Relaxed point defects in NaLi5Ga8Sb2Te12 (P1)

Each is one defect in a periodic cell, named by the atoms that it adds and removes. Nearby atoms may have rearranged, and its site needn't be the most stable one. Unless it was free, the lattice is the bulk crystal's, which may come from another functional.

Li in place of one Sb atom (Ga16Li11Na2Sb3Te24, charge +2), relaxed in r2SCAN:
56
Lattice="0.0169 -7.1636 9.125 6.8618 -9.4034 -0.0267 12.8755 9.3824 0.0464" pbc="T T T"
Ga 9.917 -0.06 0.077
Te 15.787 2.763 0.383
Te 5.994 3.222 0.476
Li 5.873 -1.988 0.613
Li 15.718 -2.091 0.75
Sb 8.868 -7.804 1.081
Na 15.003 5.476 1.13
Sb 11.87 1.284 1.315
Na 12.305 -3.393 1.562
Te 17.79 -0.401 1.566
Te 7.888 -0.455 1.72
Ga 7.675 -5.49 1.816
Ga 10.698 3.63 2.049
Te 4 -2.162 2.582
Li 3.978 -7.506 2.663
Li 6.969 1.921 2.685
Te 9.622 -4.117 2.926
Ga 6.375 -11.13 3.082
Te 12.68 5.16 3.096
Ga 9.953 -9.198 3.17
Te 14.52 -2.118 3.242
Ga 12.879 -0.051 3.481
Te 5.805 -5.788 3.625
Ga 8.829 -1.769 3.777
Te 15.763 -5.928 3.913
Te 14.642 1.817 4.316
Te 11.747 -7.823 4.442
Ga 5.117 -3.435 4.614
Te 7.775 -9.751 4.781
Te 10.809 -0.551 5.04
Li 10.827 -5.336 5.175
Li 0.921 -5.173 5.32
Ga 15.456 -3.664 5.372
Li 6.917 -7.156 5.678
Sb 7.033 -2.088 5.786
Li 9.734 1.805 5.927
Te 3.124 -3.952 6.282
Te 13.053 -4.155 6.439
Ga 12.6 -9.236 6.537
Ga 2.5 -8.231 6.58
Li 5.69 -10.069 6.654
Te 18.64 -6.012 6.886
Li 8.713 -11.093 7.086
Te 8.943 -5.934 7.093
Li 11.878 -1.829 7.198
Ga 17.243 -3.83 7.392
Te 4.797 -7.568 7.559
Te 14.548 -7.948 7.743
Ga 7.953 -3.623 7.839
Te 13.719 0.088 8.213
Te 10.67 -9.582 8.293
Ga 4 -5.079 8.448
Ga 13.706 -5.577 8.505
Te 6.428 -11.691 8.644
Ga 6.893 -16.294 9.007
Te 9.863 -2.238 9.047

Li in place of one Sb atom (Ga16Li11Na2Sb3Te24, charge +4), relaxed in r2SCAN:
56
Lattice="0.0169 -7.1636 9.125 6.8618 -9.4034 -0.0267 12.8755 9.3824 0.0464" pbc="T T T"
Li 10.001 -4.951 0.036
Ga 10.018 0.052 0.169
Te 5.834 3.062 0.393
Te 15.741 3.073 0.405
Li 6.103 -2.003 0.588
Li 15.769 -1.936 0.681
Sb 11.948 1.466 1.257
Na 12.232 -3.542 1.429
Na 2.004 -3.712 1.475
Te 8.017 -0.52 1.769
Te 17.825 -0.476 1.766
Ga 10.68 3.719 2.017
Ga 7.388 -4.92 2.343
Li 6.846 1.759 2.588
Li 16.786 1.898 2.563
Te 4.252 -2.254 2.65
Te 14.168 -2.038 2.816
Te 9.694 -4.157 3.118
Te 12.594 5.082 3.229
Ga 12.856 0.133 3.409
Te 8.698 3.445 3.702
Ga 18.691 -1.942 3.772
Ga 10.152 -9.678 3.883
Ga 8.954 -1.668 3.905
Te 5.69 -5.856 3.958
Te 14.798 1.625 4.426
Te 11.796 -7.846 4.53
Te 7.757 -9.716 4.729
Ga 14.953 -3.636 4.74
Ga 5.116 -3.423 4.835
Te 10.864 -0.344 5.082
Li 10.715 -5.477 5.338
Li 1.046 -5.411 5.287
Sb 16.903 -2.166 5.803
Li 9.737 2.062 5.765
Li 6.987 -7.334 5.898
Sb 7.102 -2.06 5.876
Te 12.91 -4.158 6.296
Te 3.01 -3.877 6.428
Ga 15.671 0.175 6.377
Ga 12.811 -9.154 6.621
Te 18.713 -5.957 6.946
Li 8.64 -10.647 7.089
Li 11.826 -1.849 7.139
Te 8.873 -5.917 7.236
Te 4.821 -7.937 7.572
Te 14.726 -7.768 7.7
Ga 4.503 -5.452 7.819
Ga 17.687 -3.709 7.865
Ga 8.007 -3.552 7.921
Te 13.816 -0.253 8.21
Te 10.763 -9.462 8.274
Ga 13.79 -5.424 8.397
Ga 12.421 1.775 8.813
Te 6.907 -11.795 8.995
Te 9.853 -2.113 9.045

Li in place of one Sb atom (Ga16Li11Na2Sb3Te24, charge -2), relaxed in r2SCAN:
56
Lattice="0.0169 -7.1636 9.125 6.8618 -9.4034 -0.0267 12.8755 9.3824 0.0464" pbc="T T T"
Ga 9.986 -0.048 0.141
Te 15.686 2.944 0.241
Te 5.945 3.089 0.489
Li 5.891 -1.967 0.591
Li 15.739 -2.018 0.812
Sb 8.827 -7.925 1.08
Na 14.847 5.633 1.07
Sb 11.914 1.366 1.267
Te 17.844 -0.424 1.574
Ga 7.686 -5.571 1.842
Na 12.349 -3.593 1.761
Te 7.936 -0.543 1.756
Ga 10.658 3.631 2.137
Li 16.745 1.884 2.473
Te 4.012 -2.218 2.592
Li 7.064 1.86 2.748
Te 12.614 5.273 2.978
Te 9.621 -4.213 3.069
Ga 9.828 -9.3 3.253
Te 14.507 -2.081 3.339
Ga 12.993 0.089 3.403
Te 5.785 -5.891 3.661
Ga 18.491 -1.806 3.733
Te 15.66 -5.805 3.836
Ga 8.893 -1.794 3.849
Te 14.725 1.853 4.343
Te 11.715 -7.91 4.457
Ga 5.085 -3.525 4.637
Te 7.709 -9.795 4.838
Te 10.852 -0.483 5.009
Li 0.862 -5.18 5.159
Li 10.808 -5.443 5.338
Ga 16.489 -1.897 5.301
Li 6.855 -7.287 5.786
Sb 7.018 -2.152 5.807
Li 9.711 1.937 5.779
Te 13.027 -4.237 6.233
Te 3.082 -3.964 6.323
Ga 15.669 0.295 6.271
Ga 12.674 -9.245 6.573
Li 5.599 -10.173 6.672
Te 18.621 -5.896 6.86
Li 8.762 -11.008 7.142
Li 11.857 -1.976 7.124
Te 8.871 -6.004 7.163
Ga 17.202 -3.63 7.244
Te 4.728 -7.682 7.568
Te 14.617 -7.92 7.729
Ga 7.942 -3.646 7.901
Te 13.678 0.038 8.002
Ga 13.643 -5.499 8.328
Te 10.792 -9.597 8.404
Ga 3.961 -5.266 8.423
Te 6.552 -11.655 8.763
Te 9.827 -2.24 9.043
Ga 12.882 2.34 8.974

Li in place of one Sb atom (Ga16Li11Na2Sb3Te24, charge -4), loosely relaxed in r2SCAN:
56
Lattice="0.0169 -7.1636 9.125 6.8618 -9.4034 -0.0267 12.8755 9.3824 0.0464" pbc="T T T"
Ga 9.986 0.042 0.058
Te 15.793 2.966 0.376
Te 5.932 3.069 0.414
Li 5.915 -1.973 0.551
Li 15.666 -1.904 0.733
Sb 8.864 -7.939 1.153
Sb 11.881 1.492 1.168
Na 14.892 5.626 1.249
Na 12.133 -3.594 1.41
Te 7.982 -0.55 1.706
Te 17.815 -0.487 1.696
Ga 7.822 -5.518 1.944
Ga 10.667 3.734 2.059
Te 4.115 -2.184 2.628
Li 16.773 1.832 2.601
Li 7.108 1.878 2.632
Te 14.112 -2.101 2.946
Te 12.59 5.241 3.061
Te 9.763 -4.141 3.199
Ga 12.885 0.117 3.241
Ga 9.846 -9.274 3.353
Te 15.644 -5.73 3.74
Te 5.875 -5.907 3.762
Ga 8.933 -1.735 3.862
Ga 18.284 -1.902 3.966
Te 11.831 -7.794 4.384
Te 14.702 1.66 4.381
Ga 5.09 -3.553 4.663
Te 7.706 -9.842 4.853
Te 10.815 -0.301 4.98
Li 13.752 4.02 5.219
Ga 16.096 -2.594 5.335
Li 10.964 -5.364 5.387
Sb 7.006 -2.087 5.775
Li 9.774 2.143 5.762
Li 6.838 -7.393 5.886
Te 13.177 -4.036 6.234
Te 3.07 -4.013 6.323
Ga 15.592 -0.114 6.251
Ga 12.74 -9.119 6.482
Li 5.354 -10.389 6.583
Te 18.72 -5.912 7.026
Li 8.748 -11.041 7.096
Te 8.882 -5.917 7.091
Li 11.833 -1.822 7.079
Ga 17.478 -3.538 7.443
Te 4.656 -7.808 7.565
Te 14.656 -7.773 7.645
Ga 7.93 -3.567 7.86
Te 10.754 -9.469 8.201
Te 13.673 -0.054 8.163
Ga 13.751 -5.334 8.344
Ga 3.941 -5.399 8.409
Te 6.714 -11.655 8.899
Te 9.8 -2.129 8.978
Ga 0.019 -7.135 9.084

Li in place of one Sb atom (Ga16Li11Na2Sb3Te24, charge +1, atomic moments summing to 0.5 μB), relaxed in r2SCAN:
56
Lattice="0.0169 -7.1636 9.125 6.8618 -9.4034 -0.0267 12.8755 9.3824 0.0464" pbc="T T T"
Ga 9.937 -0.031 0.089
Te 15.775 2.821 0.366
Te 5.984 3.263 0.481
Li 5.881 -1.941 0.56
Li 15.737 -2.061 0.751
Sb 8.874 -7.799 1.048
Na 14.874 5.481 1.242
Sb 11.888 1.304 1.333
Te 17.796 -0.338 1.515
Na 12.282 -3.368 1.588
Te 7.912 -0.46 1.734
Ga 7.65 -5.504 1.797
Ga 10.686 3.638 2.061
Te 4.008 -2.165 2.561
Li 3.929 -7.476 2.657
Li 6.933 1.907 2.659
Te 9.606 -4.13 2.936
Ga 19.186 -1.702 3.115
Ga 9.906 -9.213 3.152
Te 14.531 -2.128 3.238
Te 12.576 5.199 3.224
Ga 12.961 0.009 3.505
Te 5.803 -5.794 3.641
Ga 8.862 -1.764 3.797
Te 15.725 -5.957 3.899
Te 11.722 -7.844 4.431
Te 14.684 1.809 4.401
Ga 5.109 -3.431 4.609
Te 7.732 -9.728 4.772
Te 10.852 -0.543 5.037
Li 10.83 -5.353 5.174
Li 0.991 -5.208 5.358
Ga 15.448 -3.669 5.358
Li 6.898 -7.155 5.742
Sb 7.038 -2.085 5.784
Li 9.755 1.809 5.918
Te 3.134 -3.893 6.303
Ga 2.786 -8.844 6.427
Te 13.033 -4.136 6.432
Ga 12.606 -9.231 6.535
Li 5.436 -10.125 6.597
Te 18.654 -6.003 6.865
Li 8.679 -11.048 7.077
Te 8.955 -5.904 7.107
Li 11.931 -1.771 7.236
Ga 17.242 -3.828 7.366
Te 4.823 -7.536 7.589
Te 14.55 -7.921 7.736
Ga 7.953 -3.598 7.862
Te 13.775 0.075 8.221
Te 10.669 -9.56 8.293
Ga 4.033 -5.124 8.417
Ga 13.702 -5.545 8.504
Te 6.423 -11.666 8.628
Ga 6.95 -16.337 8.943
Te 9.878 -2.216 9.051

Li in place of one Sb atom (Ga16Li11Na2Sb3Te24, charge +3, atomic moments summing to 0.5 μB), relaxed in r2SCAN:
56
Lattice="0.0169 -7.1636 9.125 6.8618 -9.4034 -0.0267 12.8755 9.3824 0.0464" pbc="T T T"
Li 9.892 -4.974 0.12
Ga 10.04 0.026 0.165
Te 5.836 3.058 0.377
Te 15.774 3.082 0.398
Li 6.211 -2.111 0.537
Li 15.753 -1.966 0.668
Sb 11.962 1.463 1.25
Na 2.047 -3.7 1.493
Na 12.188 -3.562 1.461
Te 8.063 -0.566 1.782
Te 17.782 -0.482 1.757
Ga 10.694 3.719 2.003
Li 3.972 -7.436 2.533
Ga 7.132 -4.265 2.451
Li 6.841 1.711 2.566
Te 4.332 -2.273 2.666
Te 14.151 -2.035 2.802
Te 9.715 -4.219 3.115
Te 12.597 5.097 3.219
Ga 12.876 0.157 3.419
Te 8.688 3.451 3.669
Ga 18.673 -1.928 3.773
Ga 10.144 -9.72 3.868
Ga 9.063 -1.767 3.889
Te 5.749 -5.901 3.967
Te 14.83 1.633 4.424
Te 11.785 -7.875 4.521
Te 7.736 -9.694 4.699
Ga 14.945 -3.63 4.73
Ga 5.094 -3.542 4.868
Te 10.882 -0.31 5.082
Li 10.71 -5.496 5.324
Li 1.028 -5.418 5.305
Li 9.703 2.067 5.745
Sb 16.891 -2.168 5.803
Sb 7.11 -2.112 5.829
Li 6.962 -7.334 5.938
Te 12.911 -4.169 6.298
Ga 15.681 0.185 6.391
Te 2.952 -3.835 6.466
Ga 12.823 -9.205 6.592
Te 18.672 -5.97 6.931
Li 8.585 -10.616 7.093
Li 11.844 -1.835 7.122
Te 8.887 -5.934 7.245
Te 4.79 -7.92 7.637
Te 14.719 -7.786 7.689
Ga 4.466 -5.424 7.802
Ga 17.748 -3.668 7.87
Ga 8.001 -3.561 7.899
Te 13.817 -0.236 8.23
Te 10.775 -9.488 8.259
Ga 13.82 -5.422 8.399
Ga 12.391 1.783 8.811
Te 6.993 -11.904 8.956
Te 9.862 -2.128 9.025

Li in place of one Sb atom (Ga16Li11Na2Sb3Te24, charge -1, atomic moments summing to 0.6 μB), relaxed in r2SCAN:
56
Lattice="0.0169 -7.1636 9.125 6.8618 -9.4034 -0.0267 12.8755 9.3824 0.0464" pbc="T T T"
Ga 9.958 -0.048 0.128
Te 15.692 2.951 0.26
Te 5.931 3.098 0.467
Li 5.887 -1.96 0.591
Li 15.753 -2.007 0.763
Sb 8.829 -7.925 1.081
Na 14.863 5.65 1.087
Sb 11.874 1.376 1.283
Te 17.834 -0.434 1.574
Na 12.316 -3.582 1.728
Ga 7.678 -5.578 1.845
Te 7.927 -0.524 1.76
Ga 10.666 3.715 2.126
Li 16.759 1.883 2.484
Te 4.022 -2.21 2.594
Li 6.996 1.867 2.719
Te 12.62 5.285 3
Te 9.61 -4.21 3.06
Ga 9.828 -9.302 3.241
Te 14.559 -2.12 3.301
Ga 12.967 0.055 3.408
Te 5.782 -5.89 3.661
Ga 8.869 -1.804 3.839
Ga 18.505 -1.777 3.75
Te 15.648 -5.847 3.868
Te 14.727 1.784 4.335
Te 11.701 -7.91 4.455
Ga 5.081 -3.526 4.633
Te 7.719 -9.785 4.836
Te 10.846 -0.494 4.998
Li 0.874 -5.213 5.168
Li 10.811 -5.439 5.324
Ga 16.514 -1.909 5.326
Li 6.851 -7.281 5.778
Sb 7.008 -2.147 5.803
Li 9.766 1.937 5.875
Te 13.094 -4.269 6.175
Te 3.073 -3.976 6.307
Ga 15.659 0.281 6.313
Ga 12.656 -9.241 6.562
Li 5.634 -10.155 6.671
Te 18.652 -5.897 6.89
Li 8.767 -11.016 7.132
Te 8.876 -5.996 7.148
Li 11.872 -1.986 7.117
Ga 17.256 -3.62 7.303
Te 4.717 -7.691 7.564
Te 14.587 -7.875 7.705
Ga 7.928 -3.653 7.884
Te 13.661 0.021 8.012
Te 10.782 -9.587 8.399
Ga 13.634 -5.459 8.363
Ga 3.944 -5.267 8.411
Te 6.552 -11.656 8.76
Te 9.827 -2.234 9.015
Ga 12.894 2.332 9.008

Li in place of one Sb atom (Ga16Li11Na2Sb3Te24, charge -3, atomic moments summing to 0.6 μB), relaxed in r2SCAN:
56
Lattice="0.0169 -7.1636 9.125 6.8618 -9.4034 -0.0267 12.8755 9.3824 0.0464" pbc="T T T"
Ga 9.987 0.006 0.07
Te 15.764 2.941 0.382
Te 5.932 3.049 0.408
Li 5.891 -1.957 0.56
Li 15.705 -1.946 0.731
Sb 8.847 -7.928 1.126
Sb 11.912 1.428 1.196
Na 14.916 5.631 1.213
Na 12.246 -3.609 1.531
Te 7.953 -0.547 1.695
Te 17.815 -0.457 1.667
Ga 7.766 -5.534 1.892
Ga 10.684 3.678 2.069
Te 4.086 -2.176 2.628
Li 16.77 1.844 2.618
Li 7.074 1.866 2.659
Te 12.612 5.254 3.029
Te 9.71 -4.17 3.128
Te 14.296 -2.105 3.077
Ga 9.822 -9.281 3.307
Ga 12.929 0.079 3.289
Te 5.849 -5.893 3.724
Te 15.673 -5.834 3.747
Ga 8.912 -1.76 3.825
Ga 18.358 -1.879 3.859
Te 11.765 -7.844 4.41
Te 14.677 1.746 4.396
Ga 5.089 -3.54 4.658
Te 7.7 -9.816 4.856
Te 10.829 -0.389 4.973
Li 13.717 4.105 5.234
Li 10.964 -5.353 5.356
Ga 16.256 -2.218 5.392
Li 6.849 -7.346 5.843
Sb 7.013 -2.109 5.772
Li 9.767 2.042 5.764
Te 13.152 -4.056 6.269
Te 3.064 -4.001 6.312
Ga 15.566 0.087 6.297
Ga 12.701 -9.17 6.514
Li 5.439 -10.351 6.57
Te 18.666 -5.898 6.993
Li 8.75 -11.036 7.107
Te 8.902 -5.952 7.083
Li 11.825 -1.86 7.108
Ga 17.361 -3.582 7.428
Te 4.671 -7.782 7.549
Te 14.641 -7.831 7.654
Ga 7.94 -3.612 7.852
Te 13.66 -0.014 8.151
Te 10.759 -9.534 8.28
Ga 13.727 -5.393 8.349
Ga 3.934 -5.365 8.394
Te 6.639 -11.635 8.843
Ga 6.866 -16.49 9.026
Te 9.799 -2.175 8.998

Ga in place of one Te atom (Ga17Li10Na2Sb4Te23, charge +1), relaxed in r2SCAN:
56
Lattice="0.0169 -7.1636 9.125 6.8618 -9.4034 -0.0267 12.8755 9.3824 0.0464" pbc="T T T"
Ga 9.992 0.089 0.166
Te 15.956 3.066 0.437
Te 5.9 2.984 0.517
Li 5.913 -1.898 0.556
Li 15.68 -1.849 0.774
Sb 8.98 -8.016 1.013
Sb 11.924 1.538 1.288
Ga 8.185 -5.529 1.407
Na 2.067 -3.729 1.365
Na 11.41 -3.966 1.546
Te 17.865 -0.414 1.723
Te 8.089 -0.751 1.85
Ga 10.725 3.839 2.083
Te 13.702 -2.32 2.611
Te 4.153 -2.082 2.642
Li 4.298 -7.331 2.655
Li 6.973 1.655 2.66
Ga 8.768 -3.965 3.209
Te 12.642 5.246 3.213
Ga 9.836 -9.243 3.277
Ga 12.864 0.058 3.345
Te 6.417 -5.401 3.732
Te 15.634 -5.937 3.776
Ga 18.739 -1.729 3.804
Ga 8.943 -1.678 4.212
Te 14.876 1.484 4.316
Te 11.719 -7.755 4.41
Ga 14.894 -3.545 4.627
Ga 5.154 -3.271 4.751
Te 7.797 -9.672 4.882
Te 10.898 -0.259 5.135
Li 1.07 -5.494 5.168
Li 10.989 -5.501 5.657
Sb 16.839 -2.101 5.704
Li 6.969 -7.204 5.756
Li 9.83 2.165 5.938
Sb 6.983 -1.871 6.023
Te 3.148 -4.035 6.264
Te 13.002 -3.943 6.448
Ga 15.735 0.241 6.468
Ga 12.649 -8.955 6.606
Li 8.889 -11.029 6.961
Te 18.843 -5.93 7.011
Te 8.852 -5.81 7.237
Li 11.834 -1.645 7.276
Te 4.899 -7.787 7.447
Te 14.655 -7.668 7.708
Ga 17.794 -3.632 7.712
Ga 7.877 -3.477 8.028
Te 13.82 -0.055 8.241
Te 10.71 -9.396 8.289
Ga 4.058 -5.452 8.285
Ga 13.88 -5.303 8.516
Te 6.802 -11.485 8.703
Ga 0.102 -7.132 9.1
Te 9.803 -2.045 9.105

Ga in place of one Te atom (Ga17Li10Na2Sb4Te23, charge +3), relaxed in r2SCAN:
56
Lattice="0.0169 -7.1636 9.125 6.8618 -9.4034 -0.0267 12.8755 9.3824 0.0464" pbc="T T T"
Ga 10.202 0.054 0.152
Te 16.003 3.029 0.383
Te 5.868 3.15 0.483
Li 5.914 -1.832 0.583
Li 15.63 -1.826 0.75
Sb 9 -8.005 1.031
Sb 12.007 1.613 1.247
Na 14.905 5.575 1.33
Ga 7.45 -5.942 1.47
Na 11.226 -3.813 1.672
Te 17.893 -0.478 1.654
Te 8.298 -0.924 1.77
Ga 10.72 3.877 2.055
Li 7.03 1.614 2.443
Te 4.1 -2.102 2.537
Li 4.172 -7.509 2.584
Te 13.664 -2.281 2.592
Te 12.656 5.223 3.193
Ga 9.812 -9.283 3.301
Ga 12.933 0.127 3.307
Te 15.603 -5.928 3.702
Ga 18.761 -1.756 3.75
Te 6.201 -5.658 3.773
Ga 8.9 -1.032 4.25
Te 11.791 -7.819 4.286
Te 14.916 1.53 4.309
Ga 8.685 -4.282 4.649
Ga 14.9 -3.522 4.572
Ga 5.121 -3.287 4.588
Te 7.792 -9.731 4.9
Li 1.135 -5.458 5.123
Te 11.025 -0.07 5.198
Sb 16.859 -2.07 5.646
Li 6.943 -7.344 5.866
Li 11.171 -5.749 5.855
Sb 7.024 -1.934 5.896
Li 9.869 2.347 5.917
Te 3.182 -3.978 6.212
Te 13.01 -3.924 6.394
Ga 15.756 0.256 6.447
Ga 12.7 -8.926 6.504
Li 8.877 -11.055 7.003
Te 18.934 -5.858 6.978
Te 8.82 -5.802 7.23
Li 11.851 -1.651 7.267
Te 4.851 -7.736 7.53
Te 14.694 -7.675 7.637
Ga 17.785 -3.609 7.64
Ga 7.919 -3.425 8.057
Te 10.775 -9.406 8.184
Te 13.841 -0.046 8.196
Ga 4.076 -5.344 8.253
Ga 13.93 -5.284 8.429
Te 6.779 -11.459 8.781
Ga 0.117 -7.138 9.046
Te 9.826 -1.987 9.073

Ga in place of one Te atom (Ga17Li10Na2Sb4Te23, charge -1), relaxed in r2SCAN:
56
Lattice="0.0169 -7.1636 9.125 6.8618 -9.4034 -0.0267 12.8755 9.3824 0.0464" pbc="T T T"
Ga 9.909 0.134 0.184
Te 15.943 3.075 0.404
Te 5.821 3.187 0.454
Li 5.993 -1.866 0.563
Li 15.693 -1.835 0.741
Sb 8.948 -7.91 1.052
Na 2.068 -3.69 1.274
Sb 11.929 1.537 1.25
Ga 8.334 -5.257 1.563
Na 11.203 -3.819 1.663
Te 17.889 -0.412 1.704
Te 7.966 -0.45 1.821
Ga 10.757 3.854 2.033
Li 4.341 -7.305 2.622
Te 13.711 -2.303 2.586
Te 4.185 -2.146 2.611
Li 6.919 1.909 2.604
Ga 9.883 -9.275 3.2
Te 12.674 5.264 3.181
Ga 12.827 0.074 3.357
Te 6.415 -5.525 3.723
Te 15.684 -5.886 3.773
Ga 9.258 -4.598 3.82
Ga 8.983 -2.004 3.8
Ga 18.765 -1.709 3.8
Te 14.884 1.492 4.289
Te 11.769 -7.86 4.431
Ga 14.899 -3.507 4.615
Ga 5.23 -3.362 4.72
Te 7.853 -9.705 4.865
Te 10.789 -0.288 4.981
Li 1.07 -5.49 5.161
Li 10.941 -5.582 5.558
Sb 16.857 -2.072 5.699
Li 6.989 -7.238 5.785
Sb 7.082 -1.911 5.883
Li 9.865 2.121 5.905
Te 3.163 -4.051 6.223
Te 12.97 -3.967 6.394
Ga 15.761 0.28 6.456
Ga 12.672 -9.1 6.601
Li 8.912 -11.059 6.981
Te 18.836 -5.909 7.016
Li 11.776 -1.615 7.124
Te 8.859 -5.782 7.258
Te 4.892 -7.749 7.487
Te 14.651 -7.682 7.669
Ga 17.83 -3.584 7.727
Ga 7.852 -3.437 7.953
Te 13.782 -0.04 8.157
Te 10.685 -9.353 8.297
Ga 4.008 -5.41 8.323
Ga 13.871 -5.309 8.467
Te 6.827 -11.46 8.727
Ga 0.169 -7.102 9.102
Te 9.811 -2.032 9.065

Ga in place of one Te atom (Ga17Li10Na2Sb4Te23, charge -3), relaxed in r2SCAN:
56
Lattice="0.0169 -7.1636 9.125 6.8618 -9.4034 -0.0267 12.8755 9.3824 0.0464" pbc="T T T"
Ga 0.288 0.128 0.026
Ga 10.011 0.193 0.116
Li 6.072 -1.844 0.325
Te 15.892 3.108 0.346
Te 5.941 3.16 0.402
Li 15.802 -1.77 0.704
Sb 9.123 -7.88 1.119
Na 2.097 -3.589 1.195
Sb 11.977 1.553 1.225
Na 11.556 -3.794 1.441
Te 8.002 -0.443 1.724
Te 17.95 -0.373 1.7
Ga 10.844 3.889 2.008
Ga 7.113 -6.077 2.204
Li 4.13 -7.363 2.628
Te 4.394 -2.399 2.643
Te 13.859 -2.215 2.581
Li 6.971 1.936 2.574
Ga 9.99 -9.51 3.057
Te 9.262 -4.301 3.221
Te 12.737 5.298 3.165
Ga 12.855 0.111 3.349
Ga 8.8 -1.832 3.839
Ga 18.735 -1.703 3.818
Te 8.905 3.525 3.762
Te 11.76 -7.905 4.338
Te 14.761 1.6 4.285
Ga 15.03 -3.47 4.622
Te 7.954 -9.795 4.756
Te 5.479 -6.221 4.83
Ga 4.917 -3.628 4.998
Te 10.771 -0.383 4.951
Li 10.877 -5.413 5.127
Li 1.07 -5.357 5.278
Sb 16.859 -1.941 5.734
Sb 6.955 -2.056 5.845
Li 9.922 2.096 5.881
Li 7.461 -7.531 6.122
Te 12.999 -4.022 6.277
Ga 12.696 -9.109 6.488
Ga 3.066 -8.741 6.498
Te 2.877 -3.721 6.602
Te 18.808 -5.886 7.075
Li 11.876 -1.65 7.11
Li 8.65 -10.76 7.193
Te 9.087 -5.669 7.174
Ga 5.102 -7.557 7.301
Te 14.676 -7.717 7.606
Ga 17.846 -3.498 7.692
Ga 7.934 -3.415 7.957
Te 13.794 0.042 8.087
Te 10.728 -9.297 8.238
Ga 4.056 -5.56 8.204
Ga 13.884 -5.321 8.394
Te 6.764 -11.554 8.94
Te 9.898 -1.982 9.037

Ga in place of one Te atom (Ga17Li10Na2Sb4Te23, charge +2, atomic moments summing to 0.5 μB), loosely relaxed in r2SCAN:
56
Lattice="0.0169 -7.1636 9.125 6.8618 -9.4034 -0.0267 12.8755 9.3824 0.0464" pbc="T T T"
Ga 10.146 0.088 0.075
Te 15.981 3.06 0.391
Te 5.894 3.144 0.478
Li 5.917 -1.879 0.578
Li 15.609 -1.861 0.752
Sb 8.978 -7.975 1.073
Sb 11.987 1.587 1.229
Na 2.027 -3.757 1.283
Ga 7.898 -5.605 1.7
Na 11.105 -3.898 1.709
Te 17.882 -0.511 1.657
Te 8.247 -0.847 1.757
Ga 10.739 3.865 2.052
Li 4.179 -7.515 2.536
Li 7.009 1.651 2.492
Te 13.632 -2.33 2.598
Te 4.126 -2.122 2.576
Te 12.665 5.223 3.205
Ga 9.834 -9.287 3.272
Ga 12.919 0.099 3.289
Te 15.63 -5.925 3.72
Te 6.083 -5.686 3.782
Ga 18.768 -1.748 3.774
Ga 8.567 -4.364 4.137
Ga 8.868 -1.117 4.221
Te 11.783 -7.816 4.322
Te 14.912 1.503 4.296
Ga 14.924 -3.517 4.588
Ga 5.087 -3.345 4.656
Te 7.813 -9.719 4.892
Li 1.131 -5.476 5.142
Te 10.992 -0.121 5.169
Li 11.108 -5.618 5.679
Sb 16.882 -2.073 5.686
Li 6.931 -7.323 5.855
Sb 7.008 -1.962 5.903
Li 9.882 2.316 5.929
Te 3.138 -3.978 6.289
Te 13.02 -3.928 6.396
Ga 12.709 -8.97 6.515
Ga 15.765 0.258 6.454
Li 8.885 -11.007 7.028
Te 18.922 -5.855 7.007
Te 8.857 -5.8 7.155
Li 11.846 -1.653 7.267
Te 4.855 -7.739 7.541
Te 14.699 -7.682 7.642
Ga 17.845 -3.58 7.719
Ga 7.926 -3.46 8.004
Te 10.808 -9.409 8.231
Te 13.828 -0.02 8.19
Ga 4.053 -5.366 8.323
Ga 13.932 -5.294 8.433
Te 6.849 -11.465 8.828
Ga 0.124 -7.103 9.083
Te 9.818 -2.016 9.071

Ga in place of one Te atom (Ga17Li10Na2Sb4Te23, charge -2, atomic moments summing to 0.5 μB), relaxed in r2SCAN:
56
Lattice="0.0169 -7.1636 9.125 6.8618 -9.4034 -0.0267 12.8755 9.3824 0.0464" pbc="T T T"
Ga 0.238 0.101 0.043
Ga 9.991 0.179 0.106
Li 6.008 -1.771 0.375
Te 15.851 3.083 0.358
Te 5.942 3.17 0.438
Li 15.792 -1.794 0.693
Sb 9.064 -7.904 1.148
Na 2.077 -3.617 1.214
Sb 11.953 1.538 1.223
Na 11.652 -3.722 1.4
Te 7.988 -0.427 1.729
Te 17.939 -0.419 1.724
Ga 10.821 3.871 2.02
Ga 7.438 -5.838 2.143
Li 3.996 -7.457 2.585
Te 4.319 -2.295 2.625
Te 13.902 -2.212 2.609
Li 6.966 1.943 2.609
Ga 9.911 -9.453 3.181
Te 9.408 -4.219 3.228
Te 12.726 5.271 3.178
Ga 12.839 0.091 3.331
Ga 18.728 -1.741 3.848
Te 8.902 3.513 3.793
Ga 8.802 -1.762 3.862
Te 14.731 1.573 4.304
Te 11.741 -7.877 4.358
Te 5.681 -6.128 4.385
Ga 15.017 -3.495 4.655
Te 7.91 -9.839 4.876
Ga 4.982 -3.596 4.878
Te 10.783 -0.364 4.972
Li 10.883 -5.42 5.193
Li 1.063 -5.392 5.261
Sb 6.959 -2.048 5.848
Sb 16.849 -1.963 5.763
Li 9.934 2.107 5.91
Li 7.416 -7.467 6.034
Te 12.98 -4.025 6.294
Ga 12.677 -9.106 6.491
Ga 3.043 -8.78 6.477
Te 2.975 -3.856 6.514
Ga 5.079 -7.52 7.119
Te 18.827 -5.87 7.101
Li 11.873 -1.655 7.131
Li 8.708 -10.938 7.24
Te 9.048 -5.681 7.175
Te 14.661 -7.732 7.608
Ga 17.805 -3.526 7.737
Ga 7.927 -3.424 7.964
Te 13.807 0.04 8.105
Te 10.696 -9.312 8.217
Ga 4.12 -5.582 8.287
Ga 13.849 -5.348 8.393
Te 6.708 -11.518 9.014
Te 9.885 -1.998 9.044
